Relaxed structures: Pm-3m ScF3(100) on F-43m InP(100)

2 cells of ScF3(100) on 2 of InP(100), with [01-1] along [001]; the film is strained by +3.2% and +3.2% in the plane and −0.5% along its normal. The learned potential PET-MAD placed the film on the substrate, for up to three pairs of terminations. DFT then relaxed up to 6 Å on each side of the interface, with the rest of the substrate held and the rest of the film rigid, and the same atoms of each slab alone.

The interface (30 F, 16 In, 16 P and 10 Sc atoms), relaxed in r2SCAN+rVV10:
72
Lattice="4.162 4.162 0 -4.162 4.162 0 0 0 57.6" pbc="T T F"
P 0.004 6.188 6.703
In -1.606 6.25 8.526
In 1.603 6.253 8.536
P -2.086 4.17 9.937
P 2.081 4.167 9.934
In -0.003 0.025 11.432
In -0.002 4.137 11.428
P 0 2.081 12.897
P 0 6.243 12.897
In -2.081 2.081 14.368
In 2.081 2.081 14.368
P -2.081 4.162 15.84
P 2.081 4.162 15.84
In 0 0 17.311
In 0 4.162 17.311
P 0 2.081 18.783
P 0 6.243 18.783
In -2.081 2.081 20.254
In 2.081 2.081 20.254
P -2.081 4.162 21.726
P 2.081 4.162 21.726
In 0 0 23.197
In 0 4.162 23.197
P 0 2.081 24.669
P 0 6.243 24.669
In -2.082 6.235 26.109
In 2.074 6.242 26.178
P 2.121 4.105 27.623
P -1.899 4.199 27.627
In 0.145 0.37 28.89
In 0.165 3.961 29.27
P -0.818 2.002 30.394
F -0.061 5.513 30.788
F -0.074 7.803 32.715
F -2.18 5.715 32.77
Sc -0.076 5.708 32.832
Sc -0.075 1.564 32.876
F -0.074 3.653 32.983
F 1.961 5.684 33.019
F -0.197 5.802 34.84
F -0.094 1.539 34.871
Sc -0.153 1.593 36.856
F -0.153 3.674 36.856
F -2.234 5.755 36.856
Sc -0.153 5.755 36.856
F 1.928 5.755 36.856
F -0.153 7.836 36.856
F -0.153 1.593 38.862
F -0.153 5.755 38.862
Sc -0.153 1.593 40.868
F -0.153 3.674 40.868
F -2.234 5.755 40.868
Sc -0.153 5.755 40.868
F 1.928 5.755 40.868
F -0.153 7.836 40.868
F -0.153 1.593 42.874
F -0.153 5.755 42.874
Sc -0.153 1.593 44.879
F -0.153 3.674 44.879
F -2.234 5.755 44.879
Sc -0.153 5.755 44.879
F 1.928 5.755 44.879
F -0.153 7.836 44.879
F -0.155 1.597 46.885
F -0.154 5.764 46.87
Sc -0.154 5.753 48.797
Sc -0.154 1.591 49.031
F -0.155 3.738 48.953
F -2.17 5.753 48.96
F 1.864 5.753 48.962
F -0.156 7.771 48.973
F -0.155 1.628 50.854

The strained slab of Pm-3m ScF3(100) alone (30 F and 10 Sc atoms), relaxed in r2SCAN+rVV10:
40
Lattice="4.162 4.162 0 -4.162 4.162 0 0 0 33.6" pbc="T T F"
F -0.134 5.732 6.832
F -0.128 3.579 8.716
F -2.272 5.721 8.724
Sc -0.127 5.722 8.659
F 2.015 5.723 8.719
F -0.128 7.866 8.726
Sc -0.127 1.56 8.866
F -0.132 1.567 10.793
F -0.129 5.724 10.78
Sc -0.129 1.561 12.789
F -0.129 3.642 12.789
F -2.21 5.723 12.789
Sc -0.129 5.723 12.789
F 1.952 5.723 12.789
F -0.129 7.804 12.789
F -0.129 1.561 14.794
F -0.129 5.723 14.794
Sc -0.129 1.561 16.8
F -0.129 3.642 16.8
F -2.21 5.723 16.8
Sc -0.129 5.723 16.8
F 1.952 5.723 16.8
F -0.129 7.804 16.8
F -0.129 1.561 18.806
F -0.129 5.723 18.806
Sc -0.129 1.561 20.811
F -0.129 3.642 20.811
F -2.21 5.723 20.811
Sc -0.129 5.723 20.811
F 1.952 5.723 20.811
F -0.129 7.804 20.811
F -0.132 1.565 22.817
F -0.131 5.731 22.803
Sc -0.131 5.72 24.73
F -0.131 3.706 24.885
F -2.146 5.721 24.892
F 1.888 5.721 24.894
F -0.132 7.739 24.905
Sc -0.13 1.559 24.963
F -0.131 1.596 26.787

The interface (30 F, 16 In, 16 P and 10 Sc atoms), relaxed in r2SCAN+rVV10:
72
Lattice="4.162 4.162 0 -4.162 4.162 0 0 0 56" pbc="T T F"
In -0.001 0.005 6.603
P 0.001 2.387 6.81
P 0.001 5.946 6.808
In -2.08 6.242 8.363
In 2.078 6.242 8.364
P -2.088 4.161 9.851
P 2.088 4.16 9.852
In 0 0 11.315
In 0 4.162 11.315
P 0 2.081 12.786
P 0 6.243 12.786
In -2.081 2.081 14.258
In 2.081 2.081 14.258
P -2.081 4.162 15.729
P 2.081 4.162 15.729
In 0 0 17.201
In 0 4.162 17.201
P 0 2.081 18.672
P 0 6.243 18.672
In -2.081 2.081 20.144
In 2.081 2.081 20.144
P -2.081 4.162 21.615
P 2.081 4.162 21.615
In 0 0 23.087
In 0 4.162 23.087
P -0.003 2.092 24.55
P -0.002 6.234 24.573
In -2.072 2.08 26.056
In 2.066 2.081 26.053
P -2.393 4.175 27.61
P 2.386 4.172 27.613
In -0.004 4.095 27.855
F -0.007 2.397 29.375
F -0.013 4.688 31.146
Sc -0.014 2.537 31.252
F -2.136 2.563 31.294
F 2.108 2.564 31.298
Sc -0.015 6.743 31.316
F -0.014 0.442 31.37
F -0.015 2.599 33.295
F -0.014 6.67 33.27
F -0.015 0.478 35.285
F -2.096 2.559 35.285
Sc -0.015 2.559 35.285
F 2.066 2.559 35.285
F -0.015 4.64 35.285
Sc -0.015 6.721 35.285
F -0.015 2.559 37.291
F -0.015 6.721 37.291
F -0.015 0.478 39.297
F -2.096 2.559 39.297
Sc -0.015 2.559 39.297
F 2.066 2.559 39.297
F -0.015 4.64 39.297
Sc -0.015 6.721 39.297
F -0.015 2.559 41.303
F -0.015 6.721 41.303
F -0.015 0.478 43.308
F -2.096 2.559 43.308
Sc -0.015 2.559 43.308
F 2.066 2.559 43.308
F -0.015 4.64 43.308
Sc -0.015 6.721 43.308
F -0.017 2.568 45.299
F -0.017 6.725 45.314
Sc -0.016 2.557 47.226
F -0.017 0.542 47.382
F -2.032 2.557 47.389
F 2.002 2.557 47.391
F -0.018 4.575 47.402
Sc -0.016 6.72 47.46
F -0.017 6.756 49.283
